Relaxed surfaces of ZrTi3Mn3CrFe4 (Cm)

Miller indices refer to the conventional cell with roughly a = 8.5 Å, b = 5.0 Å, c = 8.6 Å, beta = 109.3°. A slab's termination, or an adsorbate's site, needn't be the most stable one. Unless it was free, the lattice is the bulk crystal's, which may come from another functional.

A (110) slab (3 Cr, 12 Fe, 9 Mn, 9 Ti and 3 Zr atoms, net moment 34 μB), relaxed in r2SCAN with the first 12 atoms held:
36
Lattice="4.8695 0 0 -2.3898 8.2471 0 0 0 26.846" pbc="T T F"
Zr 0.243 7.43 11.72
Mn 0.245 0.777 11.985
Fe -0.959 4.785 11.967
Fe 1.482 4.786 11.966
Ti 2.724 2.278 12.23
Mn 2.685 6.675 13.058
Ti 0.342 2.968 13.805
Mn 1.526 0.392 14.092
Cr 3.968 0.366 14.085
Fe 2.763 4.401 14.073
Ti 0.321 5.86 14.346
Fe 2.818 2.234 15.126
Zr -2.342 8.128 7.471
Mn 2.485 1.782 7.598
Fe -1.038 5.461 7.826
Fe 1.457 5.417 7.864
Ti 0.096 3.049 8.233
Mn 0.145 7.454 8.763
Ti 2.641 3.738 9.703
Cr 1.417 1.123 9.822
Mn 3.839 1.159 9.799
Fe 0.21 5.194 9.886
Ti 2.639 6.661 10.112
Fe 0.246 2.993 10.93
Zr 2.798 6.661 15.947
Fe 1.578 4.01 16.149
Fe -0.842 4.014 16.152
Mn 2.824 0.02 16.261
Ti 0.438 1.496 16.447
Mn 0.364 5.885 17.311
Ti 2.938 2.228 17.946
Fe 0.442 3.627 18.249
Ti 2.81 5.005 18.428
Mn 1.805 7.811 18.44
Cr -0.649 7.814 18.457
Fe 0.555 1.611 19.207

A (110) slab (6 Cr, 24 Fe, 18 Mn, 18 Ti and 6 Zr atoms, net moment 67.2 μB), relaxed in r2SCAN with the first 26 atoms held:
72
Lattice="4.8695 0 0 0.0898 16.4942 0 0 0 27.6605" pbc="T T F"
Fe 0.252 3.005 11.72
Fe 2.732 11.252 11.72
Zr 0.243 7.43 12.535
Zr 2.722 15.677 12.535
Mn 0.245 0.777 12.8
Fe 1.482 4.786 12.781
Fe 3.911 4.785 12.782
Mn 2.724 9.025 12.8
Fe 1.521 13.032 12.782
Fe 3.961 13.033 12.781
Ti 2.724 2.278 13.045
Ti 0.335 10.525 13.045
Mn 2.685 6.675 13.872
Mn 0.295 14.922 13.872
Ti 0.342 2.968 14.619
Ti 2.822 11.215 14.619
Mn 1.526 0.392 14.907
Cr 3.968 0.366 14.9
Fe 2.763 4.401 14.887
Cr 1.578 8.613 14.9
Mn 4.005 8.639 14.907
Fe 0.373 12.648 14.887
Ti 0.321 5.86 15.16
Ti 2.801 14.107 15.16
Fe 2.818 2.234 15.94
Fe 0.428 10.481 15.94
Fe 2.602 3.845 7.628
Zr 2.499 8.178 8.25
Zr 0.148 16.305 8.272
Mn 2.479 1.554 8.434
Mn 0.089 10.061 8.414
Fe 3.813 5.584 8.633
Fe 1.429 13.69 8.647
Fe 1.451 5.572 8.694
Fe 3.921 13.652 8.662
Ti 0.125 3.104 8.846
Ti 2.571 11.303 9.036
Mn 0.113 7.503 9.616
Mn 2.633 15.659 9.61
Ti 2.632 3.743 10.439
Ti 0.249 11.991 10.517
Cr 1.406 1.114 10.631
Mn 3.848 1.152 10.607
Mn 1.444 9.427 10.614
Cr 3.886 9.386 10.637
Fe 0.198 5.201 10.698
Fe 2.69 13.433 10.705
Ti 2.638 6.669 10.939
Ti 0.248 14.894 10.941
Zr 2.793 6.652 16.772
Zr 0.426 14.915 16.774
Fe 1.559 4.003 16.973
Fe 4.021 4.004 16.966
Fe 1.652 12.278 16.979
Fe 4.066 12.266 16.971
Mn 2.833 0.011 17.075
Mn 0.425 8.242 17.085
Ti 0.419 1.508 17.176
Ti 2.912 9.74 17.267
Mn 0.354 5.827 18.19
Mn 2.902 14.159 18.165
Ti 2.829 2.19 18.599
Ti 0.541 10.486 18.765
Fe 0.33 3.396 19.051
Fe 2.922 11.886 19.069
Ti 2.809 4.942 19.225
Mn 4.435 16.332 19.231
Mn 1.795 7.805 19.268
Cr 4.212 7.809 19.284
Ti 0.442 13.301 19.254
Cr 1.955 16.042 19.341
Fe 3.03 9.86 20.016

A (001) slab (4 Cr, 16 Fe, 12 Mn, 12 Ti and 4 Zr atoms, net moment 45.6 μB), relaxed in r2SCAN with the first 22 atoms held:
48
Lattice="4.8695 0 0 -0.2622 8.5802 0 0 0 31.2254" pbc="T T F"
Fe 0.166 0.099 12.186
Fe 2.469 4.389 12.186
Ti 2.559 1.531 12.671
Ti -0.006 5.821 12.671
Fe 0.111 1.525 14.128
Fe 1.259 3.665 14.128
Fe 3.699 3.666 14.128
Fe 2.414 5.815 14.128
Fe 1.133 7.956 14.128
Fe 3.562 7.955 14.128
Ti 2.539 1.518 15.613
Ti -0.027 5.809 15.613
Mn 0.033 2.932 16.183
Mn 2.337 7.222 16.183
Zr 0.157 0.094 16.685
Zr 2.46 4.384 16.685
Mn 2.638 0.12 18.302
Mn 1.353 2.268 18.302
Cr 3.795 2.27 18.274
Mn 0.072 4.41 18.302
Cr 1.229 6.56 18.274
Mn 3.657 6.558 18.302
Ti 0.034 0.038 7.788
Mn 4.673 5.834 7.926
Mn 2.477 1.4 7.95
Zr 0.043 2.901 8.62
Zr 2.262 7.199 8.646
Cr 3.608 5.072 10.129
Cr 1.338 0.795 10.171
Mn 3.753 0.794 10.178
Mn 2.453 2.9 10.206
Mn 1.141 5.059 10.209
Mn -0.115 7.216 10.191
Ti 0.078 2.941 11.705
Ti 2.374 7.259 11.715
Ti 0.241 0.147 19.8
Ti 2.551 4.436 19.82
Fe 2.634 1.577 20.322
Fe 0.058 5.855 20.287
Ti 2.464 7.297 20.69
Ti 0.158 3.003 20.919
Fe 1.443 0.805 22.226
Fe 3.866 0.782 22.222
Fe 2.587 3.024 22.236
Fe 1.343 5.199 22.206
Fe 3.708 5.197 22.224
Fe 0.022 7.322 22.186
Ti 2.448 7.285 23.45

A (20-1) slab (3 Cr, 12 Fe, 9 Mn, 9 Ti and 3 Zr atoms, net moment 33.2 μB), relaxed in r2SCAN with the first 12 atoms held:
36
Lattice="4.9989 0 0 2.4994 8.2146 0 0 0 26.5233" pbc="T T F"
Ti 2.499 8.071 11.627
Mn 1.252 2.611 11.83
Mn 3.747 2.611 11.83
Fe 4.999 6.604 11.857
Ti 2.499 5.162 12.065
Mn 2.499 0.644 12.945
Ti 4.999 4.432 13.602
Cr 2.499 2.911 13.891
Fe 3.751 6.932 13.915
Fe 6.247 6.932 13.915
Zr 4.999 1.352 14.2
Fe 2.499 5.121 14.896
Ti 4.999 7.34 7.63
Mn 1.261 2.125 7.666
Mn 3.738 2.125 7.666
Fe 2.499 5.625 7.795
Ti 4.999 4.505 8.144
Mn 2.499 8.157 8.672
Ti 2.499 3.752 9.57
Cr 4.999 2.218 9.798
Fe 3.739 6.267 9.777
Fe 6.259 6.267 9.777
Zr 2.499 0.675 10.055
Fe 4.999 4.472 10.798
Ti 2.499 0.566 15.769
Mn 1.263 3.258 15.991
Mn 3.736 3.258 15.991
Fe 2.499 7.29 15.954
Ti 4.999 5.844 16.133
Mn 4.999 1.287 17.127
Ti 2.499 5.178 17.623
Cr 4.999 3.593 18.049
Fe 3.79 7.55 17.965
Fe 6.208 7.55 17.965
Zr 2.499 2.013 18.346
Fe 4.999 5.765 18.909

A (11-1) slab (3 Cr, 12 Fe, 9 Mn, 9 Ti and 3 Zr atoms, net moment 34.4 μB), relaxed in r2SCAN with the first 12 atoms held:
36
Lattice="4.8695 0 0 0.176 8.5846 0 0 0 25.7221" pbc="T T F"
Ti 0.145 1.315 11.636
Ti 2.724 5.741 11.554
Mn 0.245 4.313 12.079
Fe 2.763 8.495 12.115
Zr 2.633 2.795 12.632
Ti 0.342 7.116 12.586
Fe 1.431 0.612 14.147
Fe 3.872 0.613 14.146
Mn 1.526 5.014 14.103
Cr 3.968 4.987 14.11
Fe 2.818 7.125 14.098
Mn 0.205 2.795 14.168
Ti 0.109 4.423 7.677
Mn 2.508 2.912 7.812
Ti 2.671 8.413 7.79
Fe 0.236 7.046 8.078
Zr 0.047 1.382 8.561
Ti 2.654 5.716 8.682
Cr 1.402 3.562 10.036
Mn 3.825 3.599 10.008
Mn 2.502 1.392 10.066
Fe 0.25 5.729 10.076
Fe 1.49 7.806 10.116
Fe 3.928 7.809 10.122
Ti 0.432 7.129 15.591
Ti 2.696 2.736 15.672
Fe 0.268 1.324 16.11
Mn 2.819 5.695 16.208
Ti 2.909 8.521 16.599
Zr 0.317 4.193 16.76
Fe 0.654 8.488 17.916
Fe 3.853 1.84 18.024
Fe 1.479 1.998 18.095
Cr 1.683 6.356 18.303
Mn 4.1 6.526 18.323
Mn 2.833 4.109 18.401

A (100) slab (3 Cr, 12 Fe, 9 Mn, 9 Ti and 3 Zr atoms, net moment 33 μB), relaxed in r2SCAN with the first 12 atoms held:
36
Lattice="4.9989 0 0 0 8.6118 0 0 0 25.4171" pbc="T T F"
Ti 0 1.539 11.437
Zr 2.499 5.783 11.484
Fe 2.499 2.904 11.945
Cr 0 7.301 11.96
Ti 2.499 0.162 12.436
Ti 0 4.302 12.446
Fe 0 0.146 13.902
Fe 1.252 2.206 13.909
Fe 3.747 2.206 13.909
Mn 1.252 6.623 13.945
Mn 3.747 6.623 13.945
Mn 2.499 4.362 13.98
Zr 0 7.122 7.579
Ti 2.499 2.902 7.737
Cr 2.499 0.004 7.872
Fe 0 4.209 7.988
Ti 0 1.547 8.612
Ti 2.499 5.675 8.621
Fe 2.499 1.55 9.935
Fe 1.243 3.604 9.992
Fe 3.756 3.604 9.992
Mn 0 5.768 9.982
Mn 1.247 8.014 9.959
Mn 3.752 8.014 9.959
Ti 2.499 0.169 15.332
Zr 0 4.373 15.436
Cr 2.499 5.876 15.821
Fe 0 1.521 15.907
Ti 0 7.393 16.421
Ti 2.499 2.904 16.504
Fe 2.499 7.452 17.487
Fe 1.265 0.807 17.792
Fe 3.733 0.807 17.792
Mn 1.24 5.293 17.886
Mn 3.759 5.293 17.886
Mn 0 2.997 17.998

A (010) slab (5 Cr, 20 Fe, 15 Mn, 15 Ti and 5 Zr atoms, net moment 55.5 μB), relaxed in r2SCAN with the first 24 atoms held:
60
Lattice="8.3581 0 0 2.8893 8.1127 0 0 0 26.2494" pbc="T T F"
Zr 6.941 0.479 11.251
Cr 2.823 2.068 11.251
Ti 7.048 3.615 11.251
Fe 1.483 4.092 11.251
Ti 4.272 4.577 11.251
Fe 8.43 6.034 11.251
Ti 4.248 7.519 11.251
Mn 7.002 8.09 11.251
Mn 4.905 2.095 12.499
Mn 9.084 2.095 12.503
Fe 2.167 6.035 12.503
Fe 6.346 6.035 12.499
Zr 2.762 0.479 13.751
Cr 7.002 2.068 13.751
Ti 2.869 3.615 13.751
Fe 5.662 4.092 13.751
Ti 8.451 4.577 13.751
Fe 4.251 6.034 13.751
Ti 8.427 7.519 13.751
Mn 11.181 8.09 13.751
Mn 4.905 2.095 15.002
Mn 9.084 2.095 14.998
Fe 2.167 6.035 14.998
Fe 6.346 6.035 15.002
Mn 4.692 2.05 7.26
Mn 0.998 2.477 7.26
Fe 10.291 5.686 7.639
Fe 6.609 6.102 7.654
Cr 7.015 2.082 8.572
Mn 11.15 8.06 8.579
Zr 2.74 0.452 8.722
Fe 4.258 6.005 8.75
Ti 2.918 3.601 8.815
Fe 5.658 4.109 8.761
Ti 8.42 7.519 8.891
Ti 8.426 4.591 8.97
Mn 0.746 2.081 9.894
Mn 4.905 2.061 9.904
Fe 2.186 6.04 9.987
Fe 6.319 6.053 10.023
Ti 7.034 3.602 16.23
Fe 1.486 4.081 16.213
Ti 4.29 4.591 16.183
Fe 8.434 6.037 16.168
Mn 6.996 8.098 16.244
Zr 6.94 0.486 16.253
Cr 2.814 2.056 16.262
Ti 4.254 7.535 16.26
Fe 2.161 5.983 17.503
Fe 6.399 6.076 17.481
Mn 4.845 2.02 17.624
Mn 9.092 2.122 17.644
Ti 8.471 4.623 18.511
Ti 8.355 7.456 18.507
Ti 2.916 3.755 18.554
Fe 5.682 4.148 18.559
Fe 4.337 6.048 18.591
Zr 2.757 0.492 18.788
Mn 11.15 7.985 18.815
Cr 6.927 2.027 18.955

A (31-1) slab (5 Cr, 20 Fe, 15 Mn, 15 Ti and 5 Zr atoms, net moment 55.1 μB), relaxed in r2SCAN with the first 24 atoms held:
60
Lattice="8.5842 0 0 -2.8111 8.1132 0 0 0 25.9876" pbc="T T F"
Cr -0.512 2 11.174
Mn 3.779 2.027 11.182
Fe -1.924 5.967 11.181
Fe 2.367 5.966 11.187
Zr 1.642 0.397 12.426
Mn 5.959 2.014 12.397
Ti 1.694 3.535 12.368
Fe -1.164 4.011 12.367
Ti 4.561 4.497 12.37
Fe 0.263 5.954 12.4
Ti 4.549 7.438 12.423
Mn 1.672 8.008 12.457
Mn -0.439 2 13.615
Cr 3.855 1.973 13.607
Fe -1.851 5.939 13.621
Fe 2.443 5.94 13.615
Mn 1.741 1.987 14.83
Ti 6.061 3.508 14.801
Fe 3.203 3.984 14.8
Ti 0.343 4.469 14.803
Fe 4.629 5.927 14.833
Zr 6.009 0.37 14.86
Ti 0.331 7.411 14.857
Mn -2.546 7.981 14.891
Mn 5.771 2.138 7.333
Mn 1.534 8.031 7.441
Zr 1.437 0.368 7.549
Fe -1.286 4.113 7.638
Ti 1.527 3.689 7.705
Ti 4.56 4.67 7.669
Ti 4.406 7.493 7.749
Fe 0.139 6.011 7.764
Mn -0.591 1.994 8.634
Cr 3.702 2.007 8.652
Fe 2.352 5.975 8.704
Fe -2.014 6.024 8.751
Mn 1.6 2.021 9.905
Fe 3.071 4.049 9.936
Zr 5.849 0.428 10.007
Ti 5.948 3.556 9.956
Ti 0.184 4.518 9.995
Fe 4.487 5.984 10.016
Ti 0.173 7.449 9.983
Mn -2.686 8.032 10.019
Fe -1.758 5.922 16.038
Cr -0.344 1.933 16.07
Mn 3.918 1.965 16.132
Fe 2.489 5.934 16.069
Ti 1.819 3.544 17.117
Ti 4.729 4.467 17.085
Fe -1.012 3.993 17.222
Ti 4.67 7.372 17.224
Zr 1.825 0.279 17.291
Fe 0.387 5.867 17.302
Mn 6.159 1.972 17.368
Mn 1.889 7.909 17.507
Fe 2.832 5.579 18.382
Fe -1.994 5.911 18.396
Mn -0.048 1.945 18.598
Cr 3.808 2.152 18.629

A (111) slab (3 Cr, 12 Fe, 9 Mn, 9 Ti and 3 Zr atoms, net moment 33.3 μB), relaxed in r2SCAN with the first 12 atoms held:
36
Lattice="4.8695 0 0 -0.0862 9.9571 0 0 0 24.6549" pbc="T T F"
Ti 2.646 1.27 10.995
Zr 2.546 6.195 10.999
Fe 0.197 2.454 11.845
Fe 0.252 0.044 11.881
Mn 0.119 4.944 11.89
Mn 0.159 7.526 11.914
Ti 2.625 3.659 12.711
Ti 2.638 8.782 12.772
Fe 1.482 1.208 13.596
Fe 3.911 1.206 13.596
Cr 3.881 6.263 13.642
Mn 1.44 6.284 13.66
Zr -0.048 8.755 7.582
Ti 0.109 3.705 7.815
Mn 2.495 0.103 8.314
Mn 2.425 7.408 8.282
Fe 2.588 2.537 8.409
Fe 2.526 4.894 8.396
Ti 0.146 1.268 9.331
Ti 0.069 6.202 9.283
Fe 1.366 3.687 10.147
Cr 1.324 8.753 10.133
Mn 3.732 8.778 10.119
Fe 3.791 3.689 10.152
Ti 0.24 8.743 14.426
Zr 0.263 3.71 14.537
Fe 2.66 9.922 15.314
Mn 2.717 2.415 15.45
Fe 2.693 7.548 15.361
Mn 2.78 5.055 15.489
Ti 0.296 1.117 16.13
Ti 0.355 6.357 16.216
Fe 3.957 8.71 16.968
Fe 1.454 8.772 16.986
Mn 4.288 3.695 17.23
Cr 1.834 3.738 17.328

A (101) slab (5 Cr, 20 Fe, 15 Mn, 15 Ti and 5 Zr atoms, net moment 55.5 μB), relaxed in r2SCAN with the first 24 atoms held:
60
Lattice="4.9989 0 0 0 13.8679 0 0 0 26.0913" pbc="T T F"
Ti 0 4.752 11.236
Ti 2.499 6.453 11.196
Fe 1.252 8.988 11.164
Fe 3.747 8.988 11.164
Ti 0 11.544 11.151
Zr 2.499 13.309 11.2
Mn 1.248 2.125 11.257
Mn 3.751 2.125 11.257
Fe 2.499 3.907 12.434
Fe 0 7.288 12.389
Mn 2.499 10.722 12.447
Cr 0 0.42 12.453
Ti 0 3.063 13.641
Fe 1.248 5.599 13.609
Fe 3.751 5.599 13.609
Ti 2.499 8.154 13.596
Zr 0 9.92 13.645
Ti 2.499 1.363 13.681
Mn 1.252 12.603 13.702
Mn 3.747 12.603 13.702
Fe 2.499 3.899 14.834
Fe 0 0.518 14.879
Mn 0 7.332 14.892
Cr 2.499 10.899 14.898
Cr 0 7.233 7.337
Mn 2.499 3.455 7.424
Fe 0 0.262 7.539
Fe 2.499 10.28 7.613
Ti 2.499 0.944 8.74
Fe 1.249 12.332 8.689
Fe 3.75 12.332 8.689
Zr 0 2.789 8.776
Mn 1.248 5.542 8.814
Mn 3.751 5.542 8.814
Ti 0 9.854 8.823
Ti 2.499 8.127 8.929
Cr 2.499 3.787 9.944
Fe 2.499 10.688 9.929
Mn 0 0.235 9.971
Fe 0 7.347 9.966
Fe 1.253 2.199 16.033
Fe 3.746 2.199 16.033
Ti 2.499 13.501 16.036
Ti 0 4.706 16.053
Zr 2.499 6.5 16.085
Mn 1.251 9.228 16.141
Mn 3.748 9.228 16.141
Ti 0 11.904 16.098
Fe 0 0.547 17.333
Mn 2.499 3.887 17.422
Cr 0 7.52 17.395
Fe 2.499 10.979 17.422
Ti 2.499 1.258 18.277
Ti 0 10.269 18.341
Ti 2.499 8.51 18.398
Zr 0 2.984 18.524
Fe 1.255 12.711 18.452
Fe 3.744 12.711 18.452
Mn 1.262 5.859 18.636
Mn 3.737 5.859 18.636

A (11-2) slab (4 Cr, 16 Fe, 12 Mn, 12 Ti and 4 Zr atoms, net moment 45.1 μB), relaxed in r2SCAN with the first 18 atoms held:
48
Lattice="4.8695 0 0 -2.1276 10.7789 0 0 0 27.7772" pbc="T T F"
Ti 2.449 0.506 12.03
Fe 0.252 6.816 12.126
Zr 0.067 2.252 12.396
Cr 1.402 4.839 12.941
Mn 3.829 4.861 12.925
Fe 2.763 10.164 13.003
Ti 2.724 7.401 13.519
Mn 2.509 2.83 13.819
Ti 0.342 9.063 13.958
Mn 0.245 6.276 14.542
Fe 1.306 0.8 14.62
Fe 3.735 0.8 14.621
Ti 0.145 3.331 15.259
Fe 2.818 9.64 15.355
Zr 2.633 5.076 15.625
Fe 2.587 2.21 16.232
Cr -0.902 7.664 16.17
Mn 1.526 7.686 16.154
Ti 0.26 3.753 7.723
Mn 4.751 0.456 7.875
Fe -0.953 6.033 8.252
Fe 1.492 6.088 8.253
Fe 2.57 4.117 8.906
Ti 2.655 8.438 8.934
Zr 0.21 10.112 9.167
Cr 3.656 2.015 9.589
Mn 1.204 2.062 9.611
Fe 0.25 7.397 9.784
Ti 0.179 4.639 10.344
Mn 2.669 10.768 10.522
Ti 2.679 6.248 10.787
Mn 2.547 3.436 11.3
Fe -0.949 8.768 11.417
Fe 1.487 8.764 11.41
Ti 0.429 10.204 16.756
Mn 0.2 5.658 17.031
Ti 0.179 1.103 17.162
Fe 1.437 3.646 17.831
Fe 3.87 3.621 17.862
Mn 2.805 9.085 17.872
Ti 2.689 6.075 18.419
Fe 2.742 1.617 18.538
Zr 0.344 7.883 18.787
Fe 0.262 5.139 19.453
Mn -0.732 10.54 19.541
Cr 1.722 10.489 19.611
Ti 0.467 2.41 19.696
Mn 2.802 8.119 20.426

A (112) slab (8 Cr, 32 Fe, 24 Mn, 24 Ti and 8 Zr atoms, net moment 88.7 μB), relaxed in r2SCAN with the first 38 atoms held:
96
Lattice="4.8695 0 0 -0.4346 25.8522 0 0 0 25.7702" pbc="T T F"
Cr 1.316 7.002 10.878
Mn 3.743 7.017 10.9
Mn 1.091 19.944 10.9
Cr 3.533 19.928 10.878
Zr 2.546 4.311 11.006
Zr -0.106 17.237 11.006
Mn 0.119 2.865 11.527
Mn 2.337 15.791 11.527
Ti 2.625 1.407 11.97
Ti -0.027 14.333 11.97
Mn 0.159 5.345 12.248
Fe 1.259 11.732 12.159
Fe 3.699 11.733 12.159
Mn 2.376 18.271 12.248
Fe 1.047 24.66 12.159
Fe 3.476 24.658 12.159
Ti 2.559 9.156 12.364
Ti -0.093 22.082 12.364
Fe 0.166 7.737 12.885
Fe 2.383 20.663 12.885
Ti 2.638 6.322 13.414
Ti -0.014 19.248 13.414
Fe 0.111 10.066 13.503
Fe 2.328 22.992 13.503
Mn 1.44 3.678 13.593
Cr 3.881 3.662 13.57
Cr 1.229 16.588 13.57
Mn 3.657 16.604 13.593
Zr 0.243 0.971 13.699
Zr 2.46 13.897 13.699
Mn 0.033 12.452 14.219
Mn 2.25 25.378 14.219
Ti 2.539 10.993 14.662
Ti -0.113 23.919 14.662
Fe 1.396 8.393 14.851
Fe 3.824 8.392 14.851
Fe 1.172 21.318 14.851
Fe 3.613 21.32 14.851
Fe 2.606 0.937 7.75
Cr 3.449 10.379 8.017
Cr 0.82 23.336 7.971
Mn 3.204 23.493 8.147
Fe 2.568 3.655 8.168
Mn 0.978 10.515 8.193
Fe -0.053 16.65 8.24
Ti 0.16 0.116 8.261
Zr -0.003 7.687 8.339
Ti 2.255 13.094 8.298
Zr 2.215 20.634 8.344
Mn 2.469 6.125 8.756
Mn -0.191 19.088 8.751
Ti 0.077 4.669 9.326
Ti 2.302 17.602 9.321
Fe 1.388 2.108 9.486
Fe 3.802 2.106 9.485
Mn 2.406 8.698 9.51
Fe 1.133 15.018 9.487
Fe 3.604 15.016 9.47
Mn -0.246 21.646 9.503
Ti -0.053 12.469 9.8
Ti 2.182 25.411 9.805
Fe 2.433 11.102 10.192
Fe -0.216 24.038 10.183
Ti 0.062 9.639 10.705
Ti 2.282 22.568 10.695
Fe 0.188 0.481 10.87
Fe 2.403 13.41 10.861
Mn 2.745 2.016 14.911
Ti 0.244 5.829 14.976
Mn 0.085 14.952 14.964
Ti 2.459 18.748 14.98
Fe 2.729 4.439 15.537
Fe 0.045 17.384 15.539
Ti 0.367 3.07 15.966
Ti 2.542 15.999 15.995
Fe 2.65 6.719 16.195
Fe -0.001 19.681 16.171
Cr 1.565 0.392 16.414
Mn 4.029 0.363 16.368
Zr 0.18 10.503 16.406
Mn 1.437 13.31 16.38
Cr 3.828 13.253 16.38
Zr 2.377 23.455 16.402
Mn 2.623 9.06 17.012
Mn -0.049 22.027 17.002
Ti 0.206 7.531 17.206
Ti 2.394 20.496 17.195
Fe 1.342 18.014 17.443
Ti 2.887 2.692 17.496
Fe 1.479 5.029 17.504
Fe 3.988 5.072 17.504
Ti 0.14 15.68 17.479
Fe 3.694 18.073 17.502
Mn 2.689 11.503 17.834
Mn 0.014 24.493 17.878
Fe 0.462 1.96 18.099

A (20-3) slab (4 Cr, 16 Fe, 12 Mn, 12 Ti and 4 Zr atoms, net moment 45.5 μB), relaxed in r2SCAN with the first 19 atoms held:
48
Lattice="4.9989 0 0 2.4994 12.6054 0 0 0 25.2351" pbc="T T F"
Ti 4.999 11.183 10.643
Mn 4.999 0.036 11.123
Zr 2.499 1.393 11.609
Mn 1.252 3.991 11.682
Mn 3.747 3.991 11.682
Ti 4.999 6.528 11.829
Fe 2.499 10.225 11.778
Fe 2.499 7.896 12.356
Ti 4.999 9.272 12.879
Cr 2.499 5.567 13.043
Fe 3.747 11.821 13.118
Fe 6.251 11.821 13.118
Ti 4.999 1.776 13.333
Mn 2.499 3.234 13.813
Zr 4.999 4.591 14.298
Mn 3.751 7.19 14.372
Mn 6.247 7.19 14.372
Fe 2.499 0.818 14.467
Ti 2.499 9.726 14.518
Cr 4.999 11.976 7.432
Ti 4.999 3.025 7.738
Fe 1.296 5.407 7.772
Fe 3.703 5.407 7.772
Ti 2.499 7.844 8.088
Mn 4.999 9.473 8.287
Zr 2.499 10.822 8.944
Mn 1.261 0.875 8.981
Mn 3.738 0.875 8.981
Fe 4.999 7.041 9.053
Ti 2.499 3.387 9.245
Fe 4.999 4.746 9.692
Ti 2.499 6.088 10.261
Cr 4.999 2.387 10.42
Fe 3.754 8.643 10.392
Fe 6.244 8.643 10.392
Fe 4.999 11.096 15.03
Ti 2.499 12.46 15.471
Fe 1.227 2.398 15.829
Fe 3.772 2.398 15.829
Cr 4.999 8.785 15.807
Ti 2.499 4.939 16.009
Mn 4.999 6.34 16.569
Zr 2.499 7.805 16.891
Ti 2.499 0.389 17.005
Mn 3.725 10.602 17.127
Mn 6.273 10.602 17.127
Fe 4.999 3.887 17.161
Fe 4.999 1.075 17.528

A (201) slab (4 Cr, 16 Fe, 12 Mn, 12 Ti and 4 Zr atoms, net moment 42.2 μB), relaxed in r2SCAN with the first 18 atoms held:
48
Lattice="4.9989 0 0 -2.4994 10.76 0 0 0 27.3545" pbc="T T F"
Fe 2.499 4.597 11.375
Mn -1.248 10.071 11.445
Mn 1.248 10.071 11.445
Zr 2.499 7.445 11.999
Fe 0 1.314 12.186
Ti 0 5.714 12.352
Fe 1.252 3.228 12.946
Fe 3.747 3.228 12.946
Cr 0 8.683 12.997
Ti 2.499 0.767 13.553
Mn 2.499 5.208 13.802
Ti 2.499 9.88 13.979
Fe 0 1.851 14.525
Mn -1.252 7.326 14.596
Mn 1.252 7.326 14.596
Zr 0 4.7 15.15
Fe 0 9.329 15.337
Ti 2.499 2.969 15.503
Mn 2.499 10.464 7.427
Ti 0 4.566 7.916
Fe 0 7.373 8.22
Mn 1.25 2.094 8.257
Mn 3.749 2.094 8.257
Zr 0 10.146 8.872
Fe 2.499 4.069 9.05
Ti 2.499 8.348 9.25
Cr 0 0.637 9.793
Fe -1.247 5.983 9.793
Fe 1.247 5.983 9.793
Ti 0 3.508 10.466
Mn 0 7.963 10.631
Ti 2.499 1.856 10.827
Fe 1.251 0.481 16.079
Fe 3.748 0.481 16.079
Cr 2.499 5.954 16.163
Ti 2.499 8.778 16.647
Mn 0 2.434 17.015
Ti 0 7.226 17.075
Fe 0 9.901 17.704
Mn 1.245 4.606 17.803
Mn 3.754 4.606 17.803
Zr 2.499 1.816 18.283
Ti 0 0.103 18.498
Fe 2.499 6.654 18.535
Fe -1.257 8.549 19.187
Fe 1.257 8.549 19.187
Cr 0 3.158 19.455
Ti 0 6.178 19.634

A (10-1) slab (3 Cr, 12 Fe, 9 Mn, 9 Ti and 3 Zr atoms, net moment 34.3 μB), relaxed in r2SCAN with the first 12 atoms held:
36
Lattice="4.9989 0 0 0 9.7838 0 0 0 24.6108" pbc="T T F"
Mn 1.252 3.667 10.965
Mn 3.747 3.667 10.965
Fe 1.248 8.464 11.033
Fe 3.751 8.464 11.033
Ti 0 6.066 11.804
Ti 0 1.084 11.944
Cr 2.499 4.809 12.707
Fe 2.499 7.236 12.687
Mn 2.499 2.354 12.806
Fe 2.499 9.635 12.771
Zr 0 3.525 13.646
Ti 0 8.415 13.568
Mn 1.293 1.303 7.439
Mn 3.706 1.303 7.439
Fe 1.307 6.192 7.631
Fe 3.692 6.192 7.631
Ti 2.499 3.78 8.451
Ti 2.499 8.549 8.492
Cr 0 2.48 9.188
Fe 0 4.943 9.217
Mn 0 0.001 9.324
Fe 0 7.307 9.281
Zr 2.499 1.176 10.194
Ti 2.499 6.092 10.158
Fe 1.25 1.016 14.472
Fe 3.749 1.016 14.472
Mn 1.251 6.001 14.471
Mn 3.748 6.001 14.471
Ti 2.499 8.369 15.123
Ti 2.499 3.505 15.372
Fe 0 9.49 16.071
Fe 0 2.127 16.196
Cr 0 7.164 16.269
Mn 0 4.621 16.399
Ti 2.499 0.894 16.707
Zr 2.499 6.01 16.98
